Relaxed crystal structures

Sm3BiO3 (P42/mnm), relaxed in r2SCAN:
{"group": "P4_2/mnm", "cell": {"a": 11.994, "c": 3.97}, "sites": [["Sm", "4f", 0.3793, 0.3793, 0], ["Sm", "8i", 0.6234, 0.1598, 0], ["Bi", "4f", 0.1164, 0.1164, 0], ["O", "4g", 0.8132, 0.1868, 0], ["O", "8i", 0.4302, 0.1629, 0]]}

La3BiO3 (C2/c), relaxed in r2SCAN:
{"group": "C2/c", "cell": {"a": 14.192, "b": 12.319, "c": 8.309, "beta": 106.84}, "sites": [["La", "8f", 0.1634, -0.0025, 0.0821], ["La", "8f", 0.1636, 0.3377, 0.0776], ["La", "8f", 0.1604, 0.6642, 0.0855], ["Bi", "4e", 0, 0.8463, 0.25], ["Bi", "4e", 0, 0.4761, 0.25], ["O", "8f", 0.2458, 0.003, 0.3727], ["O", "8f", 0.2502, 0.3315, 0.3771], ["O", "8f", 0.2548, 0.6658, 0.375]]}

La3BiO3 (C2/c), relaxed in r2SCAN:
{"group": "C2/c", "cell": {"a": 14.197, "b": 12.35, "c": 16.551, "beta": 106.88}, "sites": [["La", "8f", 0.1637, 0.1632, 0.1664], ["La", "8f", 0.1632, 0.5015, 0.1636], ["La", "8f", 0.1596, 0.8296, 0.1675], ["La", "8f", 0.1655, 0.1677, 0.4173], ["La", "8f", 0.1604, 0.5028, 0.4176], ["La", "8f", 0.1619, 0.8267, 0.4119], ["Bi", "8f", -0.0001, 0.3181, 0.0131], ["Bi", "4e", 0, 0.0108, 0.25], ["Bi", "4e", 0, 0.6475, 0.25], ["O", "8f", 0.2501, -0.0035, 0.1867], ["O", "8f", 0.2471, 0.331, 0.1886], ["O", "8f", 0.2522, 0.6686, 0.1876], ["O", "8f", 0.2451, -0.0022, 0.4373], ["O", "8f", 0.2509, 0.3359, 0.4358], ["O", "8f", 0.2546, 0.6641, 0.4396]]}

Dy3BiO3 (P-1), relaxed in r2SCAN:
{"group": "P-1", "cell": {"a": 12.34, "b": 11.631, "c": 8.873, "alpha": 48.97, "beta": 89.95, "gamma": 108.14}, "sites": [["Dy", "2i", 0.1162, 0.0483, 0.3295], ["Dy", "2i", 0.108, 0.3678, 0.3315], ["Dy", "2i", 0.1091, 0.7007, 0.3341], ["Dy", "2i", 0.4433, 0.1547, 0.3266], ["Dy", "2i", 0.4458, 0.4757, 0.3359], ["Dy", "2i", 0.4435, 0.8192, 0.3301], ["Dy", "2i", 0.7802, 0.2603, 0.3361], ["Dy", "2i", 0.774, 0.5903, 0.3272], ["Dy", "2i", 0.7778, 0.9265, 0.3288], ["Bi", "2i", 0.3366, 0.1026, -0.0008], ["Bi", "2i", 0.9821, 0.3112, -0.001], ["Bi", "2i", 0.3289, 0.4697, 0.0005], ["O", "2i", 0.0799, 0.1057, 0.5128], ["O", "2i", 0.0856, 0.4411, 0.5041], ["O", "2i", 0.0843, 0.7873, 0.4858], ["O", "2i", 0.4157, 0.2135, 0.511], ["O", "2i", 0.4165, 0.5617, 0.4896], ["O", "2i", 0.4179, 0.8927, 0.4987], ["O", "2i", 0.7489, 0.3306, 0.5086], ["O", "2i", 0.7517, 0.6664, 0.4963], ["O", "2i", 0.7488, -0.0001, 0.4949]]}

La3SbO3 (C2/c), relaxed in r2SCAN:
{"group": "C2/c", "cell": {"a": 14.066, "b": 12.244, "c": 8.288, "beta": 106.89}, "sites": [["La", "8f", 0.1625, -0.0027, 0.0818], ["La", "8f", 0.162, 0.3382, 0.0769], ["La", "8f", 0.1585, 0.6637, 0.085], ["Sb", "4e", 0, 0.8483, 0.25], ["Sb", "4e", 0, 0.4708, 0.25], ["O", "8f", 0.2457, 0.003, 0.3726], ["O", "8f", 0.2505, 0.3313, 0.3774], ["O", "8f", 0.2549, 0.6657, 0.375]]}

La3SbO3 (Pnma), relaxed in r2SCAN:
{"group": "Pnma", "cell": {"a": 24.569, "b": 4.101, "c": 12.38}, "sites": [["La", "4c", 0.1837, 0.25, 0.7514], ["La", "4c", 0.0655, 0.25, 0.988], ["La", "4c", 0.2971, 0.25, 0.9885], ["La", "4c", 0.1873, 0.25, 0.2034], ["La", "4c", 0.0618, 0.25, 0.5338], ["La", "4c", 0.9551, 0.25, 0.758], ["Sb", "4c", 0.1859, 0.75, 0.9833], ["Sb", "4c", 0.0661, 0.75, 0.7486], ["O", "4c", 0.2167, 0.75, 0.6794], ["O", "4c", 0.0295, 0.75, 0.0566], ["O", "4c", 0.3431, 0.75, 0.0277], ["O", "4c", 0.2076, 0.75, 0.2948], ["O", "4c", 0.0429, 0.75, 0.4401], ["O", "4c", 0.9102, 0.75, 0.801]]}

Ac3SbO3 (Pnma), relaxed in r2SCAN:
{"group": "Pnma", "cell": {"a": 25.468, "b": 4.249, "c": 12.824}, "sites": [["Ac", "4c", 0.1837, 0.25, 0.7506], ["Ac", "4c", 0.0659, 0.25, 0.9865], ["Ac", "4c", 0.2966, 0.25, 0.9872], ["Ac", "4c", 0.1872, 0.25, 0.2005], ["Ac", "4c", 0.0619, 0.25, 0.5354], ["Ac", "4c", 0.9556, 0.25, 0.7585], ["Sb", "4c", 0.1865, 0.75, 0.9829], ["Sb", "4c", 0.0656, 0.75, 0.7485], ["O", "4c", 0.2171, 0.75, 0.6777], ["O", "4c", 0.0293, 0.75, 0.0558], ["O", "4c", 0.3426, 0.75, 0.0317], ["O", "4c", 0.2094, 0.75, 0.2925], ["O", "4c", 0.0425, 0.75, 0.4404], ["O", "4c", 0.9106, 0.75, 0.805]]}

Y3SbO3 (Pnma), relaxed in r2SCAN:
{"group": "Pnma", "cell": {"a": 23.135, "b": 3.839, "c": 11.704}, "sites": [["Y", "4c", 0.1853, 0.25, 0.7586], ["Y", "4c", 0.0649, 0.25, 0.9924], ["Y", "4c", 0.2967, 0.25, 0.9925], ["Y", "4c", 0.1877, 0.25, 0.2097], ["Y", "4c", 0.0613, 0.25, 0.5323], ["Y", "4c", 0.9563, 0.25, 0.7562], ["Sb", "4c", 0.1841, 0.75, 0.9881], ["Sb", "4c", 0.068, 0.75, 0.7486], ["O", "4c", 0.2167, 0.75, 0.6818], ["O", "4c", 0.0296, 0.75, 0.0591], ["O", "4c", 0.3445, 0.75, 0.0137], ["O", "4c", 0.2085, 0.75, 0.3005], ["O", "4c", 0.0415, 0.75, 0.4385], ["O", "4c", 0.9091, 0.75, 0.792]]}
